Relaxed structures from a DFT study of interstitial O at the 90° Shockley partial in Ge (Fd-3m)

They can include metastable forms and reference structures, such as a clean host or a free molecule. Learned potentials proposed many of the starting structures, and made any amorphous part.

The defect in the dipole's cell (Ge576O), relaxed in r2SCAN:
577
Lattice="19.6782 -19.7375 0.0104 21.9969 19.7375 -0.0297 0 0 16.0607" pbc="T T T"
Ge 20.513 -16.855 0.014
Ge 22.793 -16.016 0.014
Ge 15.741 -13.565 0.01
Ge 22.701 -13.558 0.011
Ge 18.059 -12.736 0.013
Ge 24.979 -12.69 0.009
Ge 11.011 -10.299 0.014
Ge 18.025 -10.269 0.011
Ge 24.951 -10.248 0.006
Ge 20.347 -9.449 0.01
Ge 20.375 -6.986 0.011
Ge 27.271 -6.989 -0.002
Ge 15.73 -6.16 0.003
Ge 22.7 -6.161 0.008
Ge 29.579 -6.19 0.019
Ge 8.615 -6.146 0.009
Ge 8.532 -3.669 -0.001
Ge 15.829 -3.69 0.005
Ge 22.802 -3.699 0.01
Ge 29.615 -3.746 0.025
Ge 3.838 -2.878 0.019
Ge 18.2 -2.879 0.005
Ge 25.135 -2.874 0.001
Ge 18.506 -0.425 0.009
Ge 1.145 0.416 0.027
Ge 20.836 0.419 -0.011
Ge 35.534 2.818 -0.004
Ge 7.677 2.92 -0.003
Ge 21.146 2.871 0.004
Ge 14.354 3.023 0.019
Ge 30.622 3.594 0.019
Ge 23.495 3.703 0.004
Ge 37.836 3.706 -0.008
Ge 16.656 3.769 0.006
Ge 30.652 6.093 0.003
Ge 16.72 6.205 0.007
Ge 23.609 6.164 0.001
Ge 33.003 6.934 -0.015
Ge 19.026 7.009 0.001
Ge 25.951 6.974 0.002
Ge 25.984 9.443 -0.002
Ge 12.159 9.467 -0.01
Ge 19.05 9.456 0.001
Ge 14.464 10.25 0.016
Ge 21.353 10.283 -0.007
Ge 28.319 10.256 0.008
Ge 14.442 12.678 0.043
Ge 21.321 12.739 -0.011
Ge 28.294 12.735 -0.005
Ge 16.726 13.507 -0.02
Ge 23.625 13.565 -0.012
Ge 23.532 16.025 -0.015
Ge 18.904 16.834 -0.02
Ge 31.929 -2.993 0.138
Ge 3.508 -0.413 0.08
Ge 7.956 0.451 0.073
Ge 13.916 0.646 0.279
Ge 32.49 -0.645 0.612
Ge 11.601 0.653 1.309
Ge 34.791 -0.636 1.711
Ge 11.042 3.007 1.844
Ge 12.198 -6.084 1.944
Ge 12.233 -3.579 1.876
Ge 24.301 0.409 1.932
Ge 8.719 7.072 1.94
Ge 17.058 -16.853 2.018
Ge 19.35 -16.012 2.023
Ge 19.242 -13.555 2.018
Ge 26.128 -13.523 2.001
Ge 14.511 -12.795 2.017
Ge 21.544 -12.729 2.016
Ge 14.505 -10.299 2.01
Ge 21.507 -10.272 2.014
Ge 28.379 -10.243 1.985
Ge 16.842 -9.464 2.02
Ge 30.689 -9.483 2.007
Ge 9.841 -9.441 2.024
Ge 23.81 -9.435 2.015
Ge 30.682 -7.062 2.017
Ge 16.873 -6.984 2.023
Ge 23.836 -6.984 2.015
Ge 9.846 -6.93 2.012
Ge 19.217 -6.171 2.019
Ge 26.147 -6.163 2.008
Ge 5.04 -3.689 2.034
Ge 19.32 -3.703 2.023
Ge 26.233 -3.71 2.013
Ge 35.231 -3.024 2.001
Ge 21.667 -2.875 2.012
Ge 28.549 -2.906 2.039
Ge 7.36 -2.827 2.044
Ge 14.675 -2.816 1.989
Ge 28.826 -0.451 1.99
Ge 21.937 -0.419 1.989
Ge 17.482 0.425 2.04
Ge 39.396 0.423 1.974
Ge 4.27 2.887 2.015
Ge 17.714 2.882 2.017
Ge 24.652 2.859 1.998
Ge 34.184 3.534 1.991
Ge 27.053 3.646 1.994
Ge 20.035 3.707 2.012
Ge 6.513 3.772 1.981
Ge 13.27 3.903 2
Ge 27.129 6.127 1.997
Ge 34.166 6.054 1.989
Ge 20.145 6.164 2.008
Ge 13.299 6.309 2.013
Ge 29.495 6.914 2.035
Ge 15.61 7.038 2.015
Ge 22.465 6.995 2.006
Ge 29.511 9.42 2.013
Ge 15.614 9.465 2.024
Ge 22.501 9.457 2.004
Ge 17.907 10.282 2.007
Ge 24.823 10.279 2.002
Ge 17.872 12.725 2.002
Ge 24.799 12.746 2
Ge 20.159 13.555 1.997
Ge 27.12 13.578 2.002
Ge 20.063 16.005 1.986
Ge 22.34 16.847 1.989
Ge 22.038 19.31 1.996
Ge 32.981 -6.299 2.086
Ge 32.974 -3.885 2.134
Ge 15.17 -0.384 2.086
Ge 4.678 0.436 2.088
Ge 31.719 2.78 2.085
Ge 7.092 -0.355 2.198
Ge 31.138 0.374 2.329
Ge 11.739 -0.356 3.61
Ge 35.807 0.359 3.802
Ge 11.131 -2.765 3.911
Ge 38.21 -0.438 3.918
Ge 27.602 0.404 3.915
Ge 9.888 3.86 3.865
Ge 9.875 6.283 3.924
Ge 20.522 -16.849 4.03
Ge 22.799 -16.006 4.032
Ge 15.735 -13.583 4.019
Ge 22.698 -13.555 4.024
Ge 18.054 -12.75 4.023
Ge 24.985 -12.721 4.018
Ge 11.009 -10.308 4.026
Ge 18.024 -10.283 4.022
Ge 24.946 -10.276 4.018
Ge 20.345 -9.461 4.021
Ge 27.239 -9.451 4
Ge 13.337 -9.431 4.009
Ge 20.373 -6.999 4.021
Ge 27.244 -7.02 4.016
Ge 13.351 -6.926 3.986
Ge 29.553 -6.263 4.023
Ge 22.692 -6.168 4.02
Ge 8.685 -6.059 4.031
Ge 15.712 -6.132 4.028
Ge 29.577 -3.844 4.038
Ge 36.348 -3.773 4.037
Ge 22.79 -3.711 4.017
Ge 15.784 -3.649 4.036
Ge 8.673 -3.536 4.024
Ge 3.807 -2.888 4.03
Ge 18.176 -2.864 4.032
Ge 25.111 -2.886 4.015
Ge 3.486 -0.423 4.036
Ge 25.3 -0.426 3.974
Ge 1.162 0.426 4.009
Ge 20.852 0.417 4.035
Ge 28.163 2.819 4.045
Ge 35.5 2.826 3.973
Ge 14.291 2.911 3.983
Ge 21.157 2.871 4.016
Ge 7.624 3.019 4.016
Ge 16.604 3.713 4.02
Ge 23.506 3.699 4.004
Ge 37.821 3.686 3.986
Ge 16.699 6.167 4.021
Ge 23.62 6.166 4.007
Ge 33.004 6.919 4.01
Ge 19.009 6.985 4.014
Ge 25.966 6.979 4.002
Ge 12.162 7.079 4.017
Ge 19.039 9.436 4.01
Ge 12.156 9.498 4.023
Ge 26.003 9.458 4.004
Ge 14.471 10.248 4.04
Ge 21.343 10.27 4.012
Ge 28.343 10.29 4.011
Ge 21.311 12.728 4.007
Ge 28.341 12.788 4.004
Ge 16.727 13.523 4.02
Ge 23.613 13.553 4.004
Ge 23.51 16.011 3.998
Ge 18.915 16.846 3.992
Ge 31.844 -3.023 4.145
Ge 18.484 -0.41 4.088
Ge 14.031 0.448 4.065
Ge 30.62 3.557 4.139
Ge 30.65 6.067 4.077
Ge 14.456 12.669 4.071
Ge 8.055 0.631 4.301
Ge 31.603 -0.607 4.574
Ge 10.362 0.644 5.344
O 30.248 -0.283 5.736
Ge 28.514 -0.653 5.884
Ge 39.365 0.409 5.941
Ge 10.923 2.986 5.872
Ge 17.026 -16.866 6.031
Ge 19.328 -16.03 6.036
Ge 19.227 -13.571 6.035
Ge 26.128 -13.505 6.04
Ge 14.564 -12.739 6.027
Ge 21.531 -12.746 6.034
Ge 14.531 -10.262 6.014
Ge 21.489 -10.291 6.033
Ge 28.39 -10.249 6.003
Ge 23.79 -9.466 6.025
Ge 9.839 -9.449 6.036
Ge 16.863 -9.446 6.027
Ge 30.689 -9.447 6.037
Ge 16.889 -6.978 6.024
Ge 23.799 -7.023 6.03
Ge 30.689 -7.023 6.045
Ge 9.845 -6.943 6.034
Ge 19.23 -6.168 6.027
Ge 26.1 -6.224 6.025
Ge 12.192 -6.094 6.01
Ge 26.141 -3.797 6.034
Ge 5.022 -3.712 6.027
Ge 19.333 -3.707 6.027
Ge 12.22 -3.59 5.986
Ge 28.436 -3.064 6.037
Ge 21.678 -2.876 6.027
Ge 35.203 -2.917 6.029
Ge 7.322 -2.824 6.02
Ge 21.957 -0.422 6.035
Ge 35.064 -0.44 5.969
Ge 24.283 0.423 6.019
Ge 4.277 2.902 6.029
Ge 17.7 2.874 6.031
Ge 24.621 2.874 6.025
Ge 13.233 3.747 6
Ge 20.032 3.698 6.022
Ge 26.994 3.685 6.026
Ge 34.328 3.669 6.021
Ge 6.525 3.797 6.044
Ge 34.244 6.144 6.012
Ge 13.268 6.193 6.008
Ge 20.142 6.16 6.021
Ge 27.109 6.154 6.022
Ge 15.576 6.992 6.029
Ge 22.467 6.983 6.017
Ge 29.467 6.953 6.048
Ge 8.736 7.055 5.958
Ge 15.598 9.432 6.044
Ge 22.501 9.446 6.016
Ge 29.5 9.444 6.027
Ge 17.9 10.248 6.019
Ge 24.823 10.265 6.014
Ge 17.876 12.69 6.014
Ge 24.794 12.732 6.009
Ge 20.155 13.556 6.012
Ge 27.112 13.559 6.01
Ge 20.068 16.014 6.007
Ge 22.349 16.852 6.007
Ge 22.053 19.32 5.98
Ge 32.993 -6.257 6.086
Ge 32.977 -3.835 6.128
Ge 14.629 -2.815 6.07
Ge 6.81 -0.384 6.129
Ge 4.51 0.434 6.067
Ge 17.309 0.43 6.099
Ge 32.012 2.787 6.127
Ge 14.886 -0.346 6.206
Ge 32.823 0.426 6.406
Ge 10.232 -0.389 7.621
Ge 10.853 -2.802 7.917
Ge 9.892 3.847 7.913
Ge 20.513 -16.855 8.046
Ge 22.793 -16.016 8.045
Ge 15.744 -13.563 8.043
Ge 22.701 -13.558 8.041
Ge 18.061 -12.736 8.045
Ge 24.979 -12.69 8.039
Ge 11.008 -10.305 8.045
Ge 18.023 -10.27 8.042
Ge 24.951 -10.248 8.036
Ge 13.345 -9.459 8.024
Ge 20.343 -9.452 8.041
Ge 27.253 -9.428 8.011
Ge 13.376 -6.97 8.002
Ge 20.367 -6.99 8.043
Ge 27.271 -6.988 8.029
Ge 15.729 -6.161 8.034
Ge 22.688 -6.168 8.04
Ge 29.581 -6.184 8.049
Ge 8.615 -6.146 8.039
Ge 36.34 -3.8 8.012
Ge 8.531 -3.669 8.029
Ge 15.829 -3.691 8.036
Ge 22.782 -3.708 8.044
Ge 3.837 -2.877 8.05
Ge 18.2 -2.881 8.036
Ge 25.105 -2.883 8.04
Ge 18.508 -0.427 8.043
Ge 25.386 -0.427 8.022
Ge 38.404 -0.438 8.008
Ge 20.838 0.418 8.027
Ge 27.745 0.369 7.964
Ge 36.121 0.392 7.971
Ge 28.174 2.813 8.002
Ge 35.543 2.82 8.032
Ge 7.677 2.92 8.026
Ge 21.144 2.87 8.035
Ge 14.356 3.022 8.049
Ge 23.491 3.702 8.035
Ge 37.841 3.71 8.026
Ge 16.659 3.766 8.036
Ge 30.649 6.066 8.035
Ge 16.722 6.203 8.037
Ge 23.608 6.163 8.031
Ge 9.868 6.269 7.967
Ge 32.998 6.925 8.015
Ge 12.166 7.045 8.009
Ge 19.027 7.007 8.03
Ge 25.951 6.973 8.033
Ge 25.984 9.442 8.028
Ge 12.162 9.466 8.016
Ge 19.05 9.455 8.031
Ge 21.354 10.282 8.023
Ge 28.318 10.255 8.037
Ge 21.321 12.739 8.019
Ge 28.293 12.735 8.024
Ge 16.732 13.505 8.015
Ge 23.626 13.564 8.018
Ge 23.532 16.025 8.016
Ge 18.913 16.831 8.018
Ge 29.618 -3.736 8.068
Ge 3.507 -0.413 8.111
Ge 1.143 0.416 8.061
Ge 7.954 0.451 8.102
Ge 30.614 3.555 8.056
Ge 14.463 10.258 8.051
Ge 14.442 12.69 8.084
Ge 31.931 -2.973 8.161
Ge 13.92 0.644 8.308
Ge 32.51 -0.632 8.66
Ge 11.602 0.653 9.337
Ge 34.804 -0.634 9.746
Ge 12.233 -3.579 9.907
Ge 11.043 3.006 9.873
Ge 19.243 -13.555 10.049
Ge 26.129 -13.524 10.031
Ge 14.508 -12.798 10.047
Ge 21.544 -12.729 10.047
Ge 14.503 -10.301 10.041
Ge 21.506 -10.273 10.044
Ge 28.38 -10.244 10.015
Ge 30.693 -9.489 10.033
Ge 23.808 -9.437 10.045
Ge 30.686 -7.071 10.04
Ge 23.832 -6.987 10.045
Ge 9.846 -6.931 10.042
Ge 26.142 -6.168 10.037
Ge 12.198 -6.085 9.974
Ge 26.226 -3.716 10.041
Ge 35.231 -3.022 10.035
Ge 14.675 -2.817 10.021
Ge 28.783 -0.451 10.001
Ge 21.912 -0.419 10.05
Ge 24.258 0.416 10.02
Ge 39.416 0.425 10.032
Ge 4.271 2.887 10.046
Ge 17.714 2.88 10.048
Ge 24.64 2.863 10.036
Ge 34.178 3.526 10.024
Ge 20.036 3.706 10.045
Ge 27.039 3.657 10.034
Ge 6.514 3.771 10.012
Ge 13.271 3.903 10.029
Ge 34.163 6.048 10.019
Ge 27.123 6.133 10.035
Ge 20.145 6.163 10.039
Ge 13.3 6.308 10.041
Ge 15.61 7.037 10.045
Ge 22.465 6.995 10.037
Ge 8.719 7.072 9.97
Ge 29.51 9.418 10.041
Ge 22.502 9.457 10.034
Ge 17.908 10.28 10.039
Ge 24.824 10.279 10.033
Ge 17.874 12.723 10.037
Ge 24.8 12.746 10.03
Ge 20.162 13.553 10.031
Ge 27.12 13.579 10.031
Ge 20.067 16.002 10.023
Ge 22.344 16.845 10.024
Ge 22.052 19.309 10.041
Ge 17.062 -16.853 10.053
Ge 19.353 -16.012 10.055
Ge 16.84 -9.466 10.051
Ge 9.84 -9.442 10.054
Ge 16.871 -6.986 10.055
Ge 32.974 -6.275 10.125
Ge 19.214 -6.172 10.053
Ge 5.04 -3.689 10.063
Ge 19.314 -3.705 10.059
Ge 21.659 -2.877 10.051
Ge 28.538 -2.911 10.078
Ge 7.361 -2.826 10.074
Ge 15.171 -0.384 10.118
Ge 4.679 0.435 10.119
Ge 17.484 0.423 10.074
Ge 31.711 2.757 10.134
Ge 29.492 6.911 10.061
Ge 15.615 9.464 10.054
Ge 32.96 -3.851 10.174
Ge 7.092 -0.354 10.228
Ge 31.099 0.348 10.393
Ge 11.738 -0.356 11.638
Ge 35.785 0.351 11.841
Ge 11.13 -2.765 11.941
Ge 9.889 3.858 11.894
Ge 15.733 -13.585 12.049
Ge 24.983 -12.725 12.049
Ge 24.942 -10.281 12.048
Ge 27.234 -9.462 12.031
Ge 13.335 -9.432 12.039
Ge 27.235 -7.035 12.043
Ge 13.35 -6.927 12.017
Ge 29.545 -6.304 12.044
Ge 22.796 -3.708 12.05
Ge 25.118 -2.882 12.046
Ge 25.341 -0.426 12.027
Ge 38.196 -0.439 11.959
Ge 1.173 0.427 12.049
Ge 27.662 0.379 11.989
Ge 35.496 2.82 12.003
Ge 14.29 2.911 12.014
Ge 7.625 3.018 12.046
Ge 23.504 3.704 12.044
Ge 37.818 3.684 12.017
Ge 16.699 6.165 12.05
Ge 23.618 6.17 12.042
Ge 9.875 6.282 11.954
Ge 33 6.919 12.038
Ge 19.009 6.984 12.044
Ge 25.963 6.985 12.038
Ge 12.162 7.077 12.046
Ge 19.04 9.435 12.041
Ge 26.002 9.462 12.037
Ge 21.343 10.269 12.043
Ge 28.343 10.292 12.039
Ge 21.313 12.726 12.039
Ge 28.342 12.789 12.033
Ge 23.615 13.552 12.036
Ge 23.513 16.009 12.03
Ge 18.911 16.846 12.025
Ge 20.524 -16.85 12.063
Ge 22.8 -16.007 12.063
Ge 22.697 -13.557 12.055
Ge 18.053 -12.751 12.053
Ge 11.008 -10.308 12.056
Ge 18.024 -10.284 12.053
Ge 20.345 -9.46 12.052
Ge 20.376 -6.998 12.052
Ge 22.695 -6.166 12.051
Ge 8.685 -6.058 12.06
Ge 15.711 -6.132 12.06
Ge 29.57 -3.899 12.058
Ge 36.343 -3.774 12.068
Ge 15.782 -3.65 12.07
Ge 8.673 -3.536 12.054
Ge 3.809 -2.889 12.062
Ge 18.173 -2.864 12.067
Ge 3.494 -0.423 12.072
Ge 18.475 -0.409 12.131
Ge 14.028 0.449 12.095
Ge 20.839 0.419 12.088
Ge 28.159 2.811 12.071
Ge 21.155 2.873 12.052
Ge 16.603 3.712 12.05
Ge 30.645 6.075 12.105
Ge 12.156 9.495 12.052
Ge 14.47 10.248 12.068
Ge 14.453 12.669 12.098
Ge 16.725 13.523 12.052
Ge 31.802 -3.006 12.196
Ge 30.608 3.569 12.169
Ge 8.056 0.63 12.332
Ge 31.238 -0.651 12.711
Ge 10.363 0.643 13.375
Ge 28.926 -0.64 13.793
Ge 10.923 2.986 13.903
Ge 14.529 -10.265 14.044
Ge 28.388 -10.254 14.033
Ge 12.191 -6.093 14.041
Ge 12.218 -3.59 14.017
Ge 28.488 -3.018 14.041
Ge 35.177 -2.921 14.05
Ge 34.917 -0.451 13.961
Ge 39.361 0.409 13.97
Ge 13.232 3.748 14.031
Ge 34.321 3.661 14.048
Ge 34.235 6.138 14.04
Ge 13.267 6.194 14.039
Ge 22.465 6.986 14.05
Ge 8.736 7.051 13.989
Ge 22.501 9.447 14.048
Ge 17.899 10.248 14.049
Ge 24.823 10.267 14.046
Ge 17.875 12.69 14.044
Ge 24.795 12.733 14.041
Ge 20.154 13.556 14.042
Ge 27.113 13.558 14.041
Ge 20.067 16.014 14.037
Ge 22.349 16.851 14.037
Ge 22.05 19.319 14.012
Ge 17.026 -16.865 14.06
Ge 19.328 -16.028 14.066
Ge 19.229 -13.568 14.065
Ge 26.128 -13.507 14.071
Ge 14.558 -12.743 14.056
Ge 21.533 -12.741 14.064
Ge 21.495 -10.284 14.063
Ge 23.798 -9.455 14.055
Ge 30.687 -9.457 14.068
Ge 9.839 -9.447 14.065
Ge 16.862 -9.448 14.057
Ge 16.891 -6.978 14.055
Ge 23.817 -7.007 14.059
Ge 30.683 -7.036 14.075
Ge 9.845 -6.941 14.064
Ge 32.984 -6.267 14.111
Ge 19.232 -6.167 14.059
Ge 26.123 -6.201 14.051
Ge 26.183 -3.764 14.056
Ge 5.024 -3.713 14.058
Ge 19.337 -3.706 14.059
Ge 21.684 -2.873 14.059
Ge 7.323 -2.824 14.051
Ge 14.627 -2.814 14.102
Ge 21.978 -0.421 14.072
Ge 4.516 0.434 14.1
Ge 17.297 0.432 14.134
Ge 24.316 0.421 14.057
Ge 4.278 2.901 14.06
Ge 17.698 2.875 14.063
Ge 24.631 2.875 14.057
Ge 20.029 3.701 14.055
Ge 27.005 3.685 14.057
Ge 6.526 3.796 14.075
Ge 20.141 6.162 14.053
Ge 27.11 6.155 14.054
Ge 15.576 6.99 14.057
Ge 29.464 6.964 14.076
Ge 15.598 9.428 14.07
Ge 29.499 9.451 14.056
Ge 32.959 -3.845 14.156
Ge 6.814 -0.385 14.161
Ge 14.877 -0.345 14.238
Ge 31.996 2.798 14.153
Ge 32.635 0.384 14.41
Ge 10.233 -0.388 15.652
Ge 10.852 -2.802 15.948
Ge 27.955 0.342 15.906
Ge 36.048 0.379 15.949
Ge 9.892 3.846 15.944
Ge 27.252 -9.429 16.041
Ge 13.377 -6.967 16.031
Ge 36.332 -3.795 16.033
Ge 25.518 -0.43 16.003
Ge 38.354 -0.436 16.013
Ge 28.21 2.812 16.021
Ge 9.867 6.268 15.998
Ge 12.165 7.045 16.042
Ge 13.347 -9.456 16.054
